Relaxed surfaces of BiMgO3 (R3)

Miller indices refer to the conventional cell with roughly a = 5.6 Å, c = 14.5 Å. A slab's termination, or an adsorbate's site, needn't be the most stable one. Unless it was free, the lattice is the bulk crystal's, which may come from another functional.

A (0001) slab (6 Bi, 6 Mg and 18 O atoms), relaxed in r2SCAN with the first 10 atoms held:
30
Lattice="5.542 0 0 -2.771 4.7995 0 0 0 27.8289" pbc="T T F"
Bi 0 3.2 11.969
O 1.544 0.248 12.588
O 4.556 1.213 12.588
O 2.214 3.339 12.588
Mg 2.771 1.6 13.502
Mg 0 0 14.095
O 3.544 0.098 14.903
O 1.083 1.681 14.903
O 3.685 3.021 14.903
Bi 0 3.2 15.86
Bi 0 0 7.123
O 1.811 0.041 8.123
O 4.601 1.548 8.123
O 1.901 3.211 8.123
Mg 0 3.2 8.804
Mg 2.771 1.6 8.97
O 0.793 1.807 10.35
O -1.603 3.209 10.35
O 0.81 4.583 10.35
Bi 0 0 11.031
Bi 2.771 1.6 16.758
O -0.635 1.728 17.286
O 1.592 3.386 17.286
O -0.957 4.485 17.286
Mg 0 0 18.604
Mg 0 3.2 18.878
O 3.698 0.081 19.493
O 0.992 1.556 19.493
O 3.623 3.162 19.493
Bi 2.771 1.6 20.537

A (01-12) slab (6 Bi, 6 Mg and 18 O atoms), relaxed in r2SCAN with the first 10 atoms held:
30
Lattice="5.542 0 0 0 5.7177 0 0 0 24.8379" pbc="T T F"
O 3.685 2.714 11.208
O 4.556 5.502 11.41
Mg 2.771 0.758 11.601
Bi 0 3.608 11.595
O 1.544 4.962 12.21
O 1.083 1.965 12.318
Mg 0 0.355 13.259
Bi 2.771 3.415 13.395
O 3.544 1.078 13.63
O 4.985 4.005 13.626
Bi 2.602 0.603 7.375
O 1.881 2.559 7.486
O 0.687 5.335 7.474
Mg 0.136 3.364 7.905
O 4.454 1.824 8.531
O 3.949 4.617 8.644
Mg 2.814 3.035 9.309
Bi 5.463 0.197 9.351
O 1.919 0.907 9.633
O 0.865 3.849 9.733
O 0.834 0.136 15.214
O 1.767 2.818 15.24
Bi 2.771 0.899 15.598
Mg 5.51 3.735 15.637
O 4.294 2.197 16.278
O 3.784 4.922 16.259
Mg 2.576 3.416 17.003
O 0.851 4.255 17.445
Bi 0.103 0.469 17.538
O 2.032 1.407 17.518

A (2-1-13) slab (10 Bi, 10 Mg and 30 O atoms), relaxed in r2SCAN with the first 15 atoms held:
50
Lattice="5.7177 0 0 2.6859 9.2156 0 0 0 25.9927" pbc="T T F"
O 6.991 8.147 10.895
O 6.104 4.802 11.041
Bi 2.723 4.206 11.587
Bi 2.916 7.482 12.014
O 4.81 6.672 12.607
O 3.313 1.103 12.815
Mg 5.38 1.765 12.905
O 4.27 3.61 13.185
Mg 5.784 4.98 13.205
O 2.022 5.975 13.165
O 1.273 3.148 13.287
O 3.072 9.018 13.433
Bi 5.408 8.422 13.979
Bi 2.916 2.483 14.406
O 4.81 1.673 14.999
Bi 6.018 7.986 7.285
O 2.234 7.455 7.827
O 0.807 1.782 8.071
O 1.732 4.332 8.311
Mg 2.786 2.498 8.408
Mg 3.199 5.75 8.522
O 3.558 0.524 8.561
O 4.215 3.88 8.611
O 5.039 6.779 8.567
Bi 0.046 0.104 9.207
Bi 5.999 3.406 9.434
O 2.127 2.442 10.319
O 3.299 6.109 10.485
Mg 5.411 6.75 10.537
O 5.101 1.741 10.658
Mg 3.138 0.762 10.827
O 4.251 8.652 10.802
Mg 2.394 5.948 15.15
O 6.091 5.041 15.436
O 1.987 0.939 15.494
O 4.004 7.255 15.543
O 6.954 7.645 15.526
Mg 2.74 9.072 15.538
O 3.083 4.106 15.725
Bi 5.212 3.19 16.745
Bi 5.555 6.583 16.786
O 0.328 0.016 17.509
Mg 2.158 1.048 17.526
Mg 2.629 4.212 17.722
O 1.197 2.848 17.835
O 4.556 5.102 17.846
O 7.476 6.134 17.785
O 3.666 2.413 17.895
O 5.752 8.349 18.074
Bi 7.731 8.033 18.791
